Relaxed surfaces of Li2PbO3 (C2/c)

Miller indices refer to the conventional cell with roughly a = 5.5 Å, b = 9.5 Å, c = 10.2 Å, beta = 100.2°. A slab's termination, or an adsorbate's site, needn't be the most stable one. Unless it was free, the lattice is the bulk crystal's, which may come from another functional.

A (001) slab (32 Li, 48 O and 16 Pb atoms), relaxed in r2SCAN with the first 54 atoms held:
96
Lattice="5.4801 0 0 -0.0073 9.4876 0 0 0 34.4194" pbc="T T F"
Li 1.248 0.73 12.222
Li 4.108 2.372 12.21
Li 1.488 4.014 12.198
Li 3.984 5.473 12.222
Li 1.365 7.116 12.21
Li 4.225 8.758 12.198
O 3.151 0.786 13.495
O 0.48 2.39 13.497
O 3.229 3.905 13.459
O 0.408 5.529 13.495
O 3.217 7.134 13.497
O 0.486 8.649 13.459
Li 5.008 0.796 14.71
Pb 2.283 2.367 14.71
Pb 5.029 3.945 14.71
Li 2.264 5.539 14.71
Pb 5.02 7.111 14.71
Pb 2.285 8.688 14.71
O 4.087 2.408 15.924
O 1.361 3.916 15.923
O 1.343 7.151 15.924
O 4.097 8.66 15.923
O 1.425 0.778 15.96
O 4.162 5.522 15.96
Li 3.193 0.785 17.21
Li 0.46 2.231 17.222
Li 3.183 4.083 17.198
Li 0.449 5.529 17.21
Li 3.196 6.975 17.222
Li 0.439 8.827 17.198
O 4.96 0.792 18.459
O 2.282 2.398 18.496
O 5.035 3.906 18.495
O 2.217 5.536 18.459
O 5.018 7.141 18.496
O 2.292 8.65 18.495
Li 1.378 0.775 19.71
Pb 4.093 2.369 19.71
Pb 1.359 3.947 19.71
Li 4.115 5.518 19.71
Pb 1.35 7.113 19.71
Pb 4.095 8.691 19.71
O 3.234 0.785 20.924
O 3.162 3.924 20.923
O 0.491 5.528 20.924
O 0.418 8.668 20.923
O 0.413 2.409 20.96
O 3.149 7.152 20.96
Li 5.138 0.841 22.198
Li 2.154 2.3 22.222
Li 5.014 3.942 22.21
Li 2.394 5.584 22.198
Li 4.89 7.044 22.222
Li 2.27 8.686 22.21
Li 2.526 5.159 7.613
Li 5.011 0.561 7.692
Li 1.988 8.576 7.697
O 1.585 6.844 8.3
O 3.817 8.734 8.35
O 4.181 2.167 8.471
O 1.225 0.59 8.576
O 1.497 3.928 8.594
O 4.097 5.455 8.593
Pb 0.48 5.516 9.632
Pb 3.157 0.779 9.738
Pb 0.463 2.379 9.654
Li 3.26 3.888 9.695
Pb 3.248 7.081 9.697
Li 0.494 8.779 10.077
O 5.085 7.151 10.828
O 2.228 2.282 10.938
O 5.081 3.935 10.904
O 2.337 8.649 10.935
O 4.99 0.807 10.977
O 2.229 5.636 10.996
O 1.414 0.678 23.423
O 4.132 5.507 23.443
O 4.042 2.379 23.515
O 1.414 4.032 23.481
O 1.298 7.152 23.484
O 4.03 8.65 23.591
Li 3.141 7.023 24.343
Li 0.382 2.426 24.724
Pb 0.485 5.535 24.681
Pb 0.387 8.72 24.722
Pb 3.162 0.798 24.788
Pb 3.179 3.935 24.766
O 5.025 0.859 25.827
O 2.145 2.386 25.826
O 2.417 5.724 25.843
O 4.941 4.147 25.949
O 5.298 7.068 26.07
O 2.05 8.957 26.119
Li 4.111 5.753 26.727
Li 1.647 7.226 26.722
Li 1.116 1.155 26.806

A (11-3) slab (32 Li, 48 O and 16 Pb atoms), relaxed in r2SCAN with the first 48 atoms held:
96
Lattice="5.4801 0 0 1.8234 16.1339 0 0 0 27.1512" pbc="T T F"
Li 4.437 1.805 11.097
O 5.445 3.884 11.084
Li 0.918 5.888 11.121
O 3.702 11.937 11.121
Pb 4.56 13.959 11.124
O 5.506 15.941 11.096
O 1.821 7.913 11.174
Li 2.722 10.041 11.2
O 0.861 1.06 12.131
Li 1.817 3.101 12.105
O 2.774 5.143 12.08
Pb 3.633 7.139 12.109
O 4.575 9.099 12.108
Li 5.469 11.168 12.105
O 6.363 13.238 12.102
Pb 1.825 15.197 12.102
Li 2.736 12.295 13.011
O 3.637 14.423 13.037
Li 2.717 0.315 13.09
O 3.67 2.318 13.127
Li 4.678 4.398 13.114
O 5.433 6.395 13.115
Pb 6.379 8.377 13.087
O 1.757 10.399 13.09
O 0.939 3.53 14.037
Li 1.694 5.528 14.037
O 2.702 7.607 14.025
Pb 5.473 1.548 14.064
Li 3.654 9.611 14.061
O 4.558 11.636 14.115
Li 5.459 13.764 14.14
O 6.438 15.66 14.061
O 1.796 0.827 15.043
Pb 2.738 2.786 15.042
Li 4.554 6.824 15.046
O 5.511 8.866 15.02
Pb 6.37 10.862 15.049
O 1.831 12.821 15.049
Li 2.726 14.891 15.046
O 3.597 4.783 15.071
O 4.55 2.012 15.977
Li 5.453 4.038 16.031
Pb 3.635 12.1 16.027
O 4.493 14.122 16.031
Li 5.472 16.018 15.951
O 0.926 6.041 16.067
Li 1.934 8.12 16.054
O 2.689 10.118 16.055
O 5.499 10.733 7.253
Li 4.86 8.932 7.593
Pb 1.782 10.146 8.219
O 4.819 4.491 8.269
O 0.948 8.184 8.32
O 2.716 12.121 8.286
Li 5.788 6.278 8.522
Li 3.305 13.951 8.469
O 3.612 9.427 9.002
Pb 4.59 11.494 9.071
O 5.171 13.583 9.112
Pb 0.853 3.33 9.176
O 1.839 5.358 9.238
O 0.287 1.359 9.254
Li 2.52 7.475 9.328
Li 6.688 15.912 9.387
Pb 3.66 4.655 10.091
Li 5.527 8.513 10.141
O 6.347 10.751 10.116
O 2.674 2.714 10.226
O 4.488 6.739 10.151
O 2.689 14.718 10.159
Li 1.854 12.566 10.259
Li 1.826 0.913 10.364
Li 4.546 9.013 16.787
O 3.697 7.211 16.925
Li 6.341 13.493 16.893
Li 0.845 1.412 17.01
O 1.884 3.187 17
O 5.506 11.342 16.992
O 1.848 15.308 17.035
Pb 2.712 5.27 17.06
Li 3.851 2.45 17.823
Li 1.507 10.148 17.765
O 4.532 4.568 17.913
O 6.084 8.566 17.898
Pb 5.519 6.596 17.975
O 3.024 12.477 18.04
O 2.759 0.498 18.149
Pb 3.604 14.565 18.081
Li 0.583 3.648 18.63
Li 4.89 12.108 18.682
O 5.423 1.742 18.831
O 1.552 5.435 18.882
O 5.479 13.939 18.866
Pb 6.413 15.913 18.932
Li 1.511 0.994 19.558
O 2.696 15.326 19.898
